Relaxed structures: Fm-3m Cu(111) on Pnma NiSi(001)

12 cells of Cu(111) on 4 of NiSi(001), with [10-1] along [100]; the film is strained by +1.5% and +1.2% in the plane and −0.8% along its normal. The learned potential PET-MAD placed the film on the substrate, for up to three pairs of terminations. DFT then relaxed up to 6 Å on each side of the interface, with the rest of the substrate held and the rest of the film rigid, and the same atoms of each slab alone.

The interface (Cu72Ni40Si40), relaxed in r2SCAN+rVV10:
152
Lattice="0 5.109 0 -13.314 0 0 0 0 38.4" pbc="T T F"
Si -10.816 0.936 7.003
Si -7.488 0.936 7.003
Si -4.159 0.936 7.003
Si -0.831 0.936 7.003
Ni -12.482 2.421 7.42
Ni -9.154 2.421 7.42
Ni -5.825 2.421 7.42
Ni -2.497 2.421 7.42
Ni -12.481 5.022 8.082
Ni -9.153 5.022 8.082
Ni -5.824 5.022 8.082
Ni -2.496 5.022 8.082
Si -10.818 3.463 8.557
Si -7.489 3.463 8.557
Si -4.161 3.463 8.557
Si -0.832 3.463 8.557
Si -12.482 1.612 9.574
Si -9.153 1.612 9.574
Si -5.825 1.612 9.574
Si -2.496 1.612 9.574
Ni -10.818 0.024 10.13
Ni -7.489 0.024 10.13
Ni -4.161 0.024 10.13
Ni -0.833 0.024 10.13
Ni -10.818 2.599 10.79
Ni -7.489 2.599 10.79
Ni -4.161 2.599 10.79
Ni -0.832 2.599 10.79
Si -12.481 4.193 11.387
Si -9.153 4.193 11.387
Si -5.824 4.193 11.387
Si -2.496 4.193 11.387
Si -10.818 0.914 12.302
Si -7.489 0.914 12.302
Si -4.161 0.914 12.302
Si -0.832 0.914 12.302
Ni -12.482 2.513 12.89
Ni -9.153 2.513 12.89
Ni -5.825 2.513 12.89
Ni -2.496 2.513 12.89
Ni -12.482 5.068 13.572
Ni -9.153 5.068 13.572
Ni -5.825 5.068 13.572
Ni -2.496 5.068 13.572
Si -10.818 3.469 14.161
Si -7.489 3.469 14.161
Si -4.161 3.469 14.161
Si -0.832 3.469 14.161
Si -12.479 1.627 15.097
Si -9.156 1.625 15.097
Si -5.846 1.63 15.092
Si -2.476 1.629 15.094
Ni -10.821 0.031 15.71
Ni -7.504 0.02 15.726
Ni -4.162 0.048 15.66
Ni -0.816 0.019 15.727
Ni -10.817 2.599 16.33
Ni -7.505 2.565 16.334
Ni -4.161 2.618 16.305
Ni -0.816 2.566 16.337
Si -12.471 4.151 17.009
Si -9.167 4.155 17.001
Si -5.82 4.177 16.961
Si -2.503 4.178 16.96
Si -4.167 1.04 17.832
Si -7.484 0.805 17.996
Si -0.839 0.806 17.997
Si -10.824 1.104 17.974
Ni -6.037 2.481 18.441
Ni -2.283 2.485 18.441
Ni -12.723 2.502 18.576
Ni -8.926 2.5 18.554
Ni -12.296 5.014 19.144
Ni -9.344 5.013 19.139
Ni -5.514 4.991 19.134
Ni -2.814 4.998 19.124
Si -4.157 3.062 19.496
Si -10.818 3.311 19.564
Si -7.402 3.908 19.607
Si -0.931 3.924 19.616
Cu -4.167 1.258 21.13
Cu -13.057 1.138 21.233
Cu -8.613 1.139 21.228
Cu -6.332 2.467 21.205
Cu -2.002 2.472 21.2
Cu -10.823 4.948 21.341
Cu -12.921 3.641 21.398
Cu -8.74 3.647 21.386
Cu -10.835 2.257 21.544
Cu -4.191 3.968 21.509
Cu -6.449 5.049 21.451
Cu -1.929 5.051 21.454
Cu -5.609 1.186 23.348
Cu -7.833 2.397 23.315
Cu -3.42 2.488 23.339
Cu -10.035 1.088 23.447
Cu -1.196 1.232 23.373
Cu -5.662 3.724 23.437
Cu -1.197 3.727 23.388
Cu -12.299 5.02 23.375
Cu -7.885 4.963 23.412
Cu -12.317 2.419 23.454
Cu -10.102 3.673 23.453
Cu -3.397 5.088 23.458
Cu -11.551 1.164 25.448
Cu -7.113 1.155 25.412
Cu -2.676 1.207 25.445
Cu -9.32 2.422 25.439
Cu -4.897 2.438 25.431
Cu -7.124 3.697 25.439
Cu -2.683 3.733 25.431
Cu -4.903 5.006 25.444
Cu -0.472 5.02 25.417
Cu -0.468 2.461 25.458
Cu -11.572 3.728 25.451
Cu -9.332 4.971 25.47
Cu -13.03 1.167 27.479
Cu -8.592 1.167 27.479
Cu -4.154 1.167 27.479
Cu -10.811 2.445 27.479
Cu -6.373 2.445 27.479
Cu -1.935 2.445 27.479
Cu -13.03 3.722 27.479
Cu -8.592 3.722 27.479
Cu -4.154 3.722 27.479
Cu -10.811 4.999 27.479
Cu -6.373 4.999 27.479
Cu -1.935 4.999 27.479
Cu -10.075 1.161 29.495
Cu -5.637 1.161 29.495
Cu -1.199 1.161 29.495
Cu -12.294 2.439 29.495
Cu -7.856 2.439 29.495
Cu -3.418 2.439 29.495
Cu -10.075 3.716 29.495
Cu -5.637 3.716 29.495
Cu -1.199 3.716 29.495
Cu -12.294 4.993 29.495
Cu -7.856 4.993 29.495
Cu -3.418 4.993 29.495
Cu -11.551 1.163 31.502
Cu -7.113 1.163 31.502
Cu -2.675 1.163 31.502
Cu -9.332 2.441 31.502
Cu -4.894 2.441 31.502
Cu -0.456 2.441 31.502
Cu -11.551 3.718 31.502
Cu -7.113 3.718 31.502
Cu -2.675 3.718 31.502
Cu -9.332 4.995 31.502
Cu -4.894 4.995 31.502
Cu -0.456 4.995 31.502

The strained slab of Fm-3m Cu(111) alone (Cu72), relaxed in r2SCAN+rVV10:
72
Lattice="0 5.109 0 -13.314 0 0 0 0 24" pbc="T T F"
Cu -13.03 1.168 6.947
Cu -8.592 1.168 6.947
Cu -4.154 1.168 6.947
Cu -10.811 2.445 6.947
Cu -6.373 2.445 6.947
Cu -1.935 2.445 6.947
Cu -13.03 3.723 6.947
Cu -8.592 3.723 6.947
Cu -4.154 3.723 6.947
Cu -10.811 5 6.947
Cu -6.373 5 6.947
Cu -1.935 5 6.947
Cu -10.072 1.169 8.949
Cu -5.634 1.169 8.949
Cu -1.196 1.169 8.949
Cu -12.291 2.446 8.949
Cu -7.853 2.446 8.949
Cu -3.415 2.446 8.949
Cu -10.072 3.723 8.949
Cu -5.634 3.723 8.949
Cu -1.196 3.723 8.949
Cu -12.291 5 8.949
Cu -7.853 5 8.949
Cu -3.415 5 8.949
Cu -11.564 1.169 10.976
Cu -7.126 1.169 10.976
Cu -2.688 1.169 10.976
Cu -9.345 2.446 10.976
Cu -4.907 2.446 10.976
Cu -0.469 2.446 10.976
Cu -11.564 3.723 10.976
Cu -7.126 3.723 10.976
Cu -2.688 3.723 10.976
Cu -9.345 5.001 10.976
Cu -4.907 5.001 10.976
Cu -0.469 5.001 10.976
Cu -13.032 1.17 13.005
Cu -8.594 1.17 13.005
Cu -4.156 1.17 13.005
Cu -10.813 2.447 13.005
Cu -6.375 2.447 13.005
Cu -1.937 2.447 13.005
Cu -13.032 3.725 13.005
Cu -8.594 3.725 13.005
Cu -4.156 3.725 13.005
Cu -10.813 5.002 13.005
Cu -6.375 5.002 13.005
Cu -1.937 5.002 13.005
Cu -10.077 1.164 15.02
Cu -5.639 1.164 15.02
Cu -1.201 1.164 15.02
Cu -12.296 2.442 15.02
Cu -7.858 2.442 15.02
Cu -3.42 2.442 15.02
Cu -10.077 3.719 15.02
Cu -5.639 3.719 15.02
Cu -1.201 3.719 15.02
Cu -12.296 4.996 15.02
Cu -7.858 4.996 15.02
Cu -3.42 4.996 15.02
Cu -11.553 1.166 17.027
Cu -7.115 1.166 17.027
Cu -2.678 1.166 17.027
Cu -9.335 2.443 17.027
Cu -4.896 2.443 17.027
Cu -0.459 2.443 17.027
Cu -11.553 3.721 17.027
Cu -7.115 3.721 17.027
Cu -2.678 3.721 17.027
Cu -9.335 4.998 17.027
Cu -4.896 4.998 17.027
Cu -0.459 4.998 17.027
